Relaxed structures from a DFT study of the Σ5 (110)/(7-10)[001] asymmetric tilt grain boundary in fcc Cu

They can include metastable forms and reference structures, such as a clean host or a free molecule. Learned potentials proposed many of the starting structures, and made any amorphous part.

One form of the boundary (Cu194), relaxed in r2SCAN:
194
Lattice="7.1513 0 0.0007 0 12.6418 0.0056 -0.0025 -5.3243 25.1161" pbc="T T T"
Cu 2.696 1.899 0.531
Cu 6.244 1.902 0.533
Cu 2.683 4.44 0.528
Cu 6.257 4.438 0.52
Cu 6.256 11.999 0.637
Cu 2.678 6.949 0.681
Cu 6.261 6.968 0.714
Cu 6.257 9.479 0.7
Cu 2.683 12.012 0.698
Cu 2.682 9.465 0.764
Cu 0.899 0.629 1.844
Cu 4.466 0.627 1.83
Cu 0.908 3.164 1.771
Cu 4.457 3.173 1.753
Cu 0.89 5.703 1.854
Cu 4.474 5.706 1.861
Cu 0.923 8.203 2.049
Cu 4.441 8.203 2.042
Cu 0.939 10.751 1.996
Cu 4.423 10.75 1.998
Cu 6.256 1.92 3.041
Cu 6.258 4.434 3.026
Cu 6.257 -0.613 3.09
Cu 2.684 1.821 3.051
Cu 2.681 4.428 3.076
Cu 6.257 9.498 3.087
Cu 2.683 6.918 3.271
Cu 6.256 7.056 3.346
Cu 2.683 9.462 3.335
Cu 2.68 -0.698 3.388
Cu 0.954 3.084 4.212
Cu 4.41 3.083 4.2
Cu 0.805 0.629 4.309
Cu 4.555 0.627 4.302
Cu 0.848 5.615 4.348
Cu 4.516 5.615 4.353
Cu 0.645 10.771 4.545
Cu 4.718 10.771 4.544
Cu 1.288 8.126 4.999
Cu 4.074 8.126 5.005
Cu 6.257 9.021 5.366
Cu 6.254 3.991 5.48
Cu 2.684 1.924 5.672
Cu 2.682 10.211 5.691
Cu 2.68 6.246 5.843
Cu 6.26 6.513 5.828
Cu 6.259 -0.532 6.32
Cu 0.312 1.856 6.331
Cu 5.058 1.856 6.321
Cu 1.367 4.211 6.289
Cu 3.982 4.201 6.279
Cu 1.531 -0.316 6.372
Cu 3.836 -0.314 6.37
Cu 0.658 10.066 7.009
Cu 4.706 10.068 7.009
Cu 2.68 8.319 7.243
Cu 6.257 8.227 7.548
Cu 0.909 6.517 7.562
Cu 4.454 6.515 7.559
Cu 6.256 4.739 7.819
Cu 2.684 4.838 8.137
Cu 2.681 1.162 8.189
Cu 0.939 3.016 8.316
Cu 4.424 3.013 8.309
Cu 6.256 1.283 8.401
Cu 0.783 -0.503 8.609
Cu 4.578 -0.505 8.61
Cu 2.68 10.492 8.563
Cu 6.257 10.362 8.896
Cu 0.954 8.629 9.089
Cu 4.407 8.631 9.084
Cu 6.258 6.782 9.418
Cu 2.679 6.888 9.391
Cu 0.851 5.077 9.705
Cu 4.512 5.072 9.707
Cu 2.686 3.231 10.003
Cu 6.254 3.272 9.956
Cu 0.91 1.456 10.191
Cu 4.453 1.455 10.188
Cu 2.682 -0.281 10.334
Cu 6.256 -0.273 10.445
Cu 0.92 -2.015 10.617
Cu 4.443 -2.019 10.619
Cu 2.681 8.907 10.868
Cu 6.258 8.861 10.867
Cu 4.464 7.127 11.141
Cu 0.899 7.128 11.158
Cu 2.681 5.336 11.403
Cu 6.258 5.331 11.458
Cu 0.888 3.526 11.686
Cu 4.475 3.523 11.704
Cu 2.69 1.716 11.964
Cu 6.249 1.735 11.951
Cu 0.905 -0.048 12.198
Cu 4.459 -0.048 12.203
Cu 2.684 -1.782 12.443
Cu 6.255 -1.803 12.441
Cu 0.896 9.131 12.677
Cu 4.467 9.111 12.676
Cu 2.692 7.377 12.915
Cu 6.246 7.377 12.921
Cu 0.902 5.593 13.167
Cu 4.461 5.612 13.155
Cu 2.676 3.806 13.414
Cu 6.263 3.802 13.432
Cu 0.893 1.998 13.661
Cu 4.47 1.993 13.716
Cu 2.687 0.202 13.978
Cu 6.253 0.201 13.96
Cu 4.471 -1.578 14.25
Cu 0.893 -1.532 14.252
Cu 2.708 9.347 14.5
Cu 6.231 9.344 14.501
Cu 0.895 7.602 14.674
Cu 4.469 7.61 14.784
Cu 2.698 5.874 14.93
Cu 6.241 5.873 14.927
Cu 4.466 4.098 15.115
Cu 0.897 4.056 15.163
Cu 2.639 2.256 15.412
Cu 6.3 2.251 15.414
Cu 4.472 0.441 15.728
Cu 0.893 0.547 15.701
Cu 2.744 -1.302 16.035
Cu 6.197 -1.301 16.03
Cu 0.894 -3.034 16.222
Cu 2.573 7.834 16.509
Cu 6.368 7.832 16.509
Cu 4.471 -3.164 16.556
Cu 0.895 6.045 16.718
Cu 2.727 4.316 16.809
Cu 6.212 4.313 16.802
Cu 4.471 6.167 16.93
Cu 4.467 2.491 16.981
Cu 0.895 2.59 17.299
Cu 0.894 -0.898 17.57
Cu 2.697 0.813 17.56
Cu 6.242 0.812 17.556
Cu 4.471 -0.99 17.875
Cu 2.445 -2.739 18.11
Cu 6.493 -2.737 18.109
Cu 3.315 7.643 18.749
Cu 5.62 7.645 18.746
Cu 3.17 3.127 18.839
Cu 5.784 3.117 18.829
Cu 2.093 5.473 18.797
Cu 6.839 5.473 18.788
Cu 0.892 7.861 18.798
Cu 0.891 0.815 19.29
Cu 4.471 1.083 19.276
Cu 4.469 -2.883 19.427
Cu 4.468 5.405 19.447
Cu 0.898 3.337 19.639
Cu 0.895 -1.693 19.752
Cu 3.078 -0.797 20.114
Cu 5.863 -0.797 20.119
Cu 2.433 -3.442 20.575
Cu 6.506 -3.442 20.574
Cu 2.635 1.713 20.766
Cu 6.303 1.714 20.771
Cu 2.596 6.701 20.817
Cu 6.346 6.699 20.809
Cu 2.741 4.245 20.918
Cu 6.197 4.245 20.907
Cu 4.472 8.027 21.731
Cu 4.468 -2.133 21.783
Cu 0.895 0.272 21.773
Cu 4.468 0.41 21.847
Cu 0.894 -2.169 22.031
Cu 4.47 2.9 22.042
Cu 0.894 7.941 22.029
Cu 0.893 2.895 22.092
Cu 0.896 5.409 22.078
Cu 4.468 5.508 22.068
Cu 2.728 -3.422 23.12
Cu 6.212 -3.422 23.123
Cu 2.71 -0.875 23.076
Cu 6.229 -0.875 23.069
Cu 2.677 1.622 23.258
Cu 6.261 1.625 23.264
Cu 6.243 4.164 23.348
Cu 2.685 6.702 23.289
Cu 6.253 6.699 23.275
Cu 2.694 4.156 23.365
Cu 4.468 -4.683 24.421
Cu 0.894 -2.15 24.419
Cu 4.469 -2.136 24.354
Cu 0.89 0.361 24.404
Cu 4.473 0.379 24.437
Cu 0.895 -4.67 24.482
Cu 0.894 2.891 24.598
Cu 4.468 2.889 24.59
Cu 0.908 5.427 24.586
Cu 4.455 5.43 24.587

One form of the boundary (Cu98), relaxed in r2SCAN:
98
Lattice="3.5757 0 0 0 12.6418 0.0002 0 4.1847 25.3909" pbc="T T T"
Cu 1.788 6.321 0
Cu 1.788 8.851 0.027
Cu 1.788 11.379 0.05
Cu 0 2.535 1.224
Cu 0 5.054 1.236
Cu 0 7.581 1.284
Cu 0 10.114 1.31
Cu 0 12.635 1.269
Cu 1.788 1.263 2.441
Cu 1.788 3.79 2.52
Cu 1.788 6.323 2.528
Cu 1.788 8.846 2.542
Cu 1.788 11.374 2.587
Cu 0 5.053 3.727
Cu 0 2.567 3.767
Cu 0 7.572 3.829
Cu 0 12.617 3.836
Cu 0 10.096 3.865
Cu 1.788 1.31 4.831
Cu 1.788 8.792 5.008
Cu 1.788 6.391 5.074
Cu 1.788 11.305 5.107
Cu 1.788 3.759 5.187
Cu 0 5.187 6.087
Cu 0 2.192 6.35
Cu 0 7.682 6.824
Cu 0 11.226 6.835
Cu 1.788 12.964 6.887
Cu 1.788 9.544 7.175
Cu 1.788 5.857 7.58
Cu 0 4.041 8.066
Cu 1.788 2.38 8.175
Cu 0 13.248 8.493
Cu 1.788 11.43 8.731
Cu 0 9.64 8.859
Cu 1.788 7.902 8.992
Cu 0 6.198 9.298
Cu 1.788 4.408 9.702
Cu 0 2.589 10.003
Cu 1.788 13.458 10.231
Cu 0 11.658 10.46
Cu 1.788 9.877 10.661
Cu 0 8.157 10.867
Cu 1.788 6.449 11.115
Cu 0 4.686 11.415
Cu 1.788 2.875 11.707
Cu 0 13.69 11.975
Cu 1.788 11.89 12.218
Cu 0 10.134 12.463
Cu 1.788 8.413 12.695
Cu 0 6.693 12.927
Cu 1.788 4.937 13.173
Cu 0 3.136 13.416
Cu 1.788 13.952 13.684
Cu 0 12.14 13.976
Cu 1.788 10.378 14.275
Cu 0 8.67 14.524
Cu 1.788 6.95 14.73
Cu 0 5.169 14.931
Cu 1.788 3.369 15.16
Cu 0 14.238 15.388
Cu 1.788 12.419 15.689
Cu 0 10.629 16.093
Cu 1.788 8.925 16.399
Cu 0 7.187 16.531
Cu 1.788 5.397 16.66
Cu 0 3.579 16.898
Cu 1.788 14.447 17.216
Cu 0 12.786 17.325
Cu 1.788 10.97 17.81
Cu 1.788 7.283 18.216
Cu 1.788 3.863 18.503
Cu 0 5.6 18.556
Cu 0 9.145 18.567
Cu 0 14.635 19.041
Cu 0 11.64 19.304
Cu 1.788 13.068 20.203
Cu 1.788 5.522 20.283
Cu 1.788 10.436 20.316
Cu 1.788 8.035 20.383
Cu 1.788 15.517 20.56
Cu 0 6.731 21.525
Cu 0 4.21 21.555
Cu 0 9.255 21.562
Cu 0 14.26 21.624
Cu 0 11.774 21.664
Cu 1.788 5.453 22.804
Cu 1.788 7.981 22.848
Cu 1.788 10.504 22.862
Cu 1.788 13.037 22.871
Cu 1.788 15.564 22.95
Cu 0 4.192 24.122
Cu 0 6.713 24.081
Cu 0 9.246 24.107
Cu 0 11.773 24.154
Cu 0 14.292 24.167
Cu 1.788 5.448 25.341
Cu 1.788 7.976 25.363

One form of the boundary (Cu101), relaxed in r2SCAN:
101
Lattice="3.5757 0 0 0 12.6418 -0.0041 -1.7878 3.4557 26.1432" pbc="T T T"
Cu 1.788 0 0
Cu 1.788 2.541 0.135
Cu 1.788 5.061 0.121
Cu 0 8.834 1.084
Cu 0 11.372 1.185
Cu 0 1.275 1.32
Cu 0 6.316 1.27
Cu 0 3.813 1.467
Cu 1.788 7.565 2.426
Cu 1.788 10.107 2.373
Cu 1.788 12.643 2.492
Cu 1.788 2.554 2.638
Cu 1.788 5.046 2.711
Cu 0 8.832 3.565
Cu 0 11.353 3.705
Cu 0 1.238 3.837
Cu 0 6.336 3.775
Cu 0 3.876 4.162
Cu 1.788 10.16 4.881
Cu 1.788 12.524 4.944
Cu 1.788 2.37 5.035
Cu 1.788 7.571 5.003
Cu 0 9.037 5.919
Cu 1.788 4.577 6.107
Cu 0 6.326 6.181
Cu 0 2.721 6.588
Cu 0 11.61 6.698
Cu 1.788 13.556 6.995
Cu 1.788 9.85 7.404
Cu 1.788 6.403 7.919
Cu 0 8.074 7.957
Cu 0 4.696 8.077
Cu 1.788 2.965 8.324
Cu 0 13.743 8.602
Cu 1.788 11.941 8.784
Cu 0 10.236 9.118
Cu 1.788 8.418 9.537
Cu 0 6.576 9.792
Cu 1.788 4.865 9.937
Cu 0 3.126 10.118
Cu 1.788 14.005 10.335
Cu 0 12.248 10.603
Cu 1.788 10.498 10.894
Cu 0 8.693 11.21
Cu 1.788 6.872 11.506
Cu 0 5.073 11.744
Cu 1.788 3.331 11.941
Cu 0 1.606 12.154
Cu 1.788 12.522 12.392
Cu 0 10.756 12.649
Cu 1.788 8.956 12.925
Cu 0 7.133 13.22
Cu 1.788 5.333 13.495
Cu 0 3.567 13.753
Cu 1.788 14.483 13.99
Cu 0 12.758 14.203
Cu 1.788 11.016 14.401
Cu 0 9.217 14.638
Cu 1.788 7.396 14.934
Cu 0 5.592 15.25
Cu 1.788 3.841 15.541
Cu 0 14.726 15.806
Cu 1.788 12.963 16.026
Cu 0 11.224 16.207
Cu 1.788 9.513 16.352
Cu 0 7.672 16.607
Cu 1.788 5.853 17.026
Cu 0 4.148 17.361
Cu 1.788 2.346 17.543
Cu 0 13.124 17.82
Cu 1.788 11.393 18.067
Cu 1.788 8.015 18.187
Cu 0 9.686 18.225
Cu 0 6.239 18.74
Cu 0 2.533 19.149
Cu 1.788 4.48 19.447
Cu 1.788 13.368 19.556
Cu 1.788 9.763 19.963
Cu 0 11.513 20.037
Cu 1.788 7.052 20.225
Cu 0 8.518 21.142
Cu 0 13.719 21.109
Cu 0 3.565 21.2
Cu 0 5.929 21.264
Cu 1.788 12.213 21.982
Cu 1.788 14.851 22.308
Cu 1.788 4.736 22.439
Cu 1.788 9.753 22.369
Cu 1.788 7.257 22.579
Cu 0 11.043 23.433
Cu 0 13.535 23.507
Cu 0 3.446 23.652
Cu 0 8.524 23.718
Cu 0 5.982 23.771
Cu 1.788 12.276 24.677
Cu 1.788 14.814 24.824
Cu 1.788 9.773 24.874
Cu 1.788 4.717 24.959
Cu 1.788 7.255 25.06
Cu 0 11.028 26.023
Cu 0 13.548 26.009
